Relaxed structures: P-3m1 Ge2Sb2Te5(0001) on Fm-3m ZrO2(111)

3 cells of Ge2Sb2Te5(0001) on 4 of ZrO2(111), with [01-10] along [10-1]; the film is strained by −2.2% and −2.2% in the plane and +2.3% along its normal. The learned potential PET-MAD placed the film on the substrate, for up to three pairs of terminations. DFT then relaxed up to 6 Å on each side of the interface, with the rest of the substrate held and the rest of the film rigid, and the same atoms of each slab alone.

The interface (12 Ge, 56 O, 12 Sb, 30 Te and 28 Zr atoms), relaxed in r2SCAN+rVV10:
138
Lattice="7.1852 0 0 -3.5926 6.2226 0 0 0 69.12" pbc="T T F"
O 0.003 2.074 7.376
O 3.596 2.074 7.376
O -1.793 5.186 7.376
O 1.799 5.186 7.376
Zr 1.795 3.103 8.17
Zr 5.387 3.103 8.17
Zr -0.002 6.214 8.17
Zr 3.591 6.214 8.17
O 1.798 1.035 8.91
O 5.391 1.035 8.91
O 0.002 4.146 8.91
O 3.595 4.146 8.91
O -1.796 3.109 10.318
O 1.797 3.109 10.318
O -3.592 6.221 10.318
O 0.001 6.221 10.318
Zr 1.792 1.035 11.063
Zr 5.385 1.035 11.063
Zr -0.005 4.146 11.063
Zr 3.588 4.146 11.063
O 0.001 2.072 11.792
O 3.593 2.072 11.792
O -1.796 5.184 11.792
O 1.797 5.184 11.792
O 1.796 1.037 13.262
O 5.389 1.037 13.262
O 0 4.148 13.262
O 3.593 4.148 13.262
Zr 0 2.074 13.995
Zr 3.593 2.074 13.995
Zr -1.796 5.186 13.995
Zr 1.796 5.186 13.995
O 0 0 14.729
O 3.593 0 14.729
O -1.796 3.111 14.729
O 1.796 3.111 14.729
O 0 2.074 16.195
O 3.593 2.074 16.195
O -1.796 5.186 16.195
O 1.796 5.186 16.195
Zr 0 0 16.929
Zr 3.593 0 16.929
Zr -1.796 3.111 16.929
Zr 1.796 3.111 16.929
O 1.796 1.037 17.662
O 5.389 1.037 17.662
O 0 4.148 17.662
O 3.593 4.148 17.662
O 0 0 19.129
O 3.593 0 19.129
O -1.796 3.111 19.129
O 1.796 3.111 19.129
Zr 1.796 1.037 19.862
Zr 5.389 1.037 19.862
Zr 0 4.148 19.862
Zr 3.593 4.148 19.862
O 0 2.074 20.596
O 3.593 2.074 20.596
O -1.796 5.186 20.596
O 1.796 5.186 20.596
O 5.418 1.054 22.046
O 3.624 4.168 22.048
O 1.76 1.016 22.097
O -0.036 4.127 22.097
Zr -0.013 2.066 22.796
Zr 3.597 2.07 22.817
Zr -1.811 5.177 22.791
Zr 1.797 5.189 22.82
O 3.637 0.024 23.506
O 1.852 3.14 23.504
O 5.337 3.075 23.593
O 3.533 6.199 23.596
O 0.072 2.12 24.913
O -1.747 5.218 24.903
O 3.51 2.016 25.006
O 1.706 5.136 25.009
Zr 0.013 0.022 25.725
Zr -1.774 3.116 25.721
Zr 1.801 3.101 25.666
Zr -0.046 6.188 25.684
O 5.467 1.079 26.423
O 3.63 4.164 26.413
O 1.722 0.977 26.532
O -0.103 4.129 26.534
Te 4.285 0.661 29.507
Te 0.748 2.732 29.511
Te 4.329 4.844 29.53
Sb 1.926 0.674 31.245
Sb 5.519 2.753 31.279
Sb 1.917 4.816 31.254
Te 6.703 0.673 33.327
Te 3.131 2.756 33.318
Te -0.473 4.805 33.314
Ge 4.317 0.67 35.019
Ge 0.724 2.744 35.019
Ge 4.317 4.818 35.019
Te 1.921 0.669 36.775
Te 5.514 2.744 36.775
Te 1.921 4.818 36.775
Ge 6.708 0.669 38.531
Ge 3.116 2.744 38.531
Ge -0.477 4.818 38.531
Te 4.314 0.669 40.227
Te 0.721 2.743 40.227
Te 4.314 4.817 40.227
Sb 1.917 0.669 42.301
Sb 5.51 2.744 42.301
Sb 1.917 4.818 42.301
Te 6.708 0.668 44.045
Te 3.115 2.742 44.045
Te -0.477 4.816 44.045
Te 4.321 0.669 47.234
Te 0.728 2.744 47.234
Te 4.321 4.818 47.234
Sb 1.925 0.673 48.98
Sb 5.517 2.747 48.98
Sb 1.924 4.821 48.98
Te 6.713 0.669 51.057
Te 3.121 2.743 51.057
Te -0.472 4.817 51.057
Ge 4.317 0.67 52.753
Ge 0.724 2.744 52.753
Ge 4.317 4.818 52.753
Te 1.921 0.669 54.509
Te 5.514 2.744 54.509
Te 1.921 4.818 54.509
Ge 6.708 0.669 56.265
Ge 3.116 2.744 56.265
Ge -0.477 4.818 56.265
Te 4.315 0.671 57.958
Te 0.723 2.745 57.958
Te 4.315 4.819 57.958
Sb 1.923 0.673 60.021
Sb 5.516 2.747 60.021
Sb 1.923 4.821 60.021
Te 6.711 0.669 61.769
Te 3.119 2.743 61.769
Te -0.474 4.817 61.769

The strained slab of P-3m1 Ge2Sb2Te5(0001) alone (12 Ge, 12 Sb and 30 Te atoms), relaxed in r2SCAN+rVV10:
54
Lattice="7.1852 0 0 -3.5926 6.2226 0 0 0 46.08" pbc="T T F"
Te 4.315 0.657 6.916
Te 0.725 2.732 6.913
Te 4.312 4.807 6.915
Sb 1.921 0.656 8.662
Sb 5.515 2.732 8.66
Sb 1.921 4.806 8.663
Te 6.706 0.659 10.724
Te 3.115 2.732 10.722
Te -0.481 4.807 10.726
Ge 4.309 0.656 12.416
Ge 0.717 2.73 12.416
Ge 4.309 4.805 12.416
Te 1.914 0.656 14.172
Te 5.506 2.73 14.172
Te 1.914 4.804 14.172
Ge 6.701 0.656 15.928
Ge 3.108 2.73 15.928
Ge -0.484 4.804 15.928
Te 4.306 0.656 17.624
Te 0.714 2.73 17.624
Te 4.306 4.804 17.624
Sb 1.91 0.656 19.699
Sb 5.503 2.73 19.699
Sb 1.91 4.804 19.699
Te 6.701 0.655 21.442
Te 3.108 2.729 21.442
Te -0.485 4.803 21.442
Te 4.313 0.656 24.632
Te 0.721 2.73 24.632
Te 4.313 4.804 24.632
Sb 1.917 0.66 26.378
Sb 5.51 2.734 26.378
Sb 1.917 4.808 26.378
Te 6.706 0.656 28.454
Te 3.114 2.73 28.454
Te -0.479 4.804 28.454
Ge 4.309 0.656 30.15
Ge 0.717 2.73 30.15
Ge 4.309 4.805 30.15
Te 1.914 0.656 31.907
Te 5.506 2.73 31.907
Te 1.914 4.804 31.907
Ge 6.701 0.656 33.662
Ge 3.108 2.73 33.662
Ge -0.484 4.804 33.662
Te 4.308 0.657 35.355
Te 0.715 2.732 35.355
Te 4.308 4.806 35.355
Sb 1.916 0.66 37.419
Sb 5.508 2.734 37.419
Sb 1.916 4.808 37.419
Te 6.704 0.655 39.166
Te 3.111 2.73 39.166
Te -0.481 4.804 39.166
